NaAlSnO4 (I-4)

This crystal was built from NaBTiO4 (I-4; itself a constructed crystal) by replacing Ti by V, then replacing B by Al, then replacing V by Sn.

Our DFT code relaxed the cell in r2SCAN, with our DFT code's soft PAW datasets, plane waves to 500 eV, Gaussian smearing of 0.1 eV. That geometry also served for PBEsol+SOC (VASP). A copy was also relaxed with the hybrid HSE06 (VASP) and PBEsol (our DFT code).

Computing times, on virtual CPUs of a shared AMD EPYC server
Method | k-points | One run
r2SCAN (our DFT code) | 9×9×9 | 96 s on 1 CPU
PBEsol (our DFT code) | 9×9×9 | 64 s on 1 CPU
PBEsol+SOC (VASP) | 9×9×9 | not given
r2SCAN+rVV10 (VASP) | 9×9×9 | not given
TM (VASP) | 9×9×9 | not given
HSEsol (our DFT code) | 3×3×3 | 35 s on 1 CPU
HSE06 (VASP) | 3×3×3 | not given
One run is the wall time to compute the 7-atom cell from scratch, at fixed geometry with those k-points, plus any analysis of its bands, orbitals and charges, which differs between methods. Semilocal runs correct the energies, forces and stresses of HSEsol (our DFT code) and HSE06 (VASP) for a coarse k-mesh, and a single run's time leaves them out.

The HSE06 k-mesh is coarse, which can put its gap about 0.05 eV off.

The crystal is tetragonal (I-4). Its primitive cell in fractional coordinates:
a, b, c = 5.413, 5.413, 5.413 Å; α, β, γ = 121.95°, 121.95°, 86.65°
Al 0.25 0.75 0.5
O 0.2091 0.6439 0.1101
O 0.3561 0.4661 0.5652
O 0.5339 0.099 0.8899
O 0.901 0.7909 0.4348
Na 0 0 0
Sn 0.5 0.5 0

Na has 4 O at 2.37 Å; Al has 4 O at 1.75 Å; Sn has 4 O at 1.95 Å.

At 0 K, r2SCAN finds no imaginary vibration at the zone centre.

Property | Method and value
Band gap (eV) | r2SCAN gives 3.51, HSE06 gives 4.66, PBEsol gives 2.84, PBEsol+SOC gives 2.87
Formation energy (eV/atom) | r2SCAN gives −2.255, HSE06 gives −2.172, PBEsol gives −2.090
Volume per atom (Å³) | r2SCAN gives 15.52, HSE06 gives 15.78, PBEsol gives 15.61
Bulk modulus (GPa) | PBEsol gives 44
Harmonic-mean electron mass (m_e) | r2SCAN gives 0.461, HSE06 gives 0.459, PBEsol gives 0.448
Shear modulus (GPa) | PBEsol gives 22
Debye temperature from elasticity (K) | PBEsol gives 328
Highest TO phonon at Γ (cm⁻¹) | r2SCAN gives 810, PBEsol gives 782

In r2SCAN the gap is indirect; the valence edge is mainly O p.